Crystal record: TaV3Si2C2 (P3m1)

TaV3Si2C2 was modelled from TaV3Ga2C2 (P3m1; itself a constructed crystal) by replacing Ga by Si.

Method
The DFT code relaxed the cell in r2SCAN, with the DFT code's soft PAW datasets, plane waves to 500 eV, Gaussian smearing of 0.1 eV. A copy was also relaxed with the hybrid HSE06.

Computing times, on virtual CPUs of a shared AMD EPYC server
Method | k-points | One run
r2SCAN | 14×14×3 | 44 s on 1 CPU
r2SCAN+SOC | 14×14×3 | 97 s on 1 CPU
HSE06 | 11×11×3 | 89 s on 4 CPUs
HISS | 11×11×3 | 60 s on 4 CPUs
One run is the wall time to compute the 8-atom cell from scratch, at fixed geometry with those k-points, plus any analysis of its bands, orbitals and charges, which differs between methods.

The formation energy's elemental references include diamond-cubic C. The resistivity is only the part that phonons cause in a perfect, ordered crystal, by the Boltzmann equation with harmonic phonons and no thermal expansion. In tests, half of 74 compounds measured 1.1 to 2 times r2SCAN's value, or 1.2 to 2.1 times PBEsol's, in part from their defects. A quarter measured more, carbides often several times as much, and a few about a third less than was computed. Spin-orbit coupling is left out, and can matter with Ta: in tests with Ta, W, Re, Ir and Pt, leaving it out put the resistivity 4 to 36% low. The mean over directions is the inverse of the mean conductivity, and is near a polycrystal's value. HSE06 tends to make a metal's bands too wide and its moments too large, so a GGA is often nearer to measurement.

Structure
The crystal is trigonal (P3m1). Its primitive cell in fractional coordinates:
a, b, c = 3.025, 3.025, 11.965 Å; α, β, γ = 90°, 90°, 120°
C 0.6667 0.3333 0.4157
C 0.6667 0.3333 0.8996
V 0 0 0.3249
V 0.3333 0.6667 0.5064
V 0.3333 0.6667 0.8104
Si 0 0 0.6581
Si 0.3333 0.6667 0.1749
Ta 0 0 0.0066

Properties
Formation energy (eV/atom): r2SCAN gives −0.585, HSE06 gives −0.639
Volume per atom (Å³): r2SCAN gives 11.85, HSE06 gives 11.65
Resistivity from phonons at 300 K (mean over directions), in μΩ cm: r2SCAN gives 28.5

It has no band gap in r2SCAN, and the states at the Fermi level are mainly V d. It has none in HSE06 or HISS either.

Stability
At 0 K, r2SCAN finds no imaginary vibration in a supercell of 400 atoms.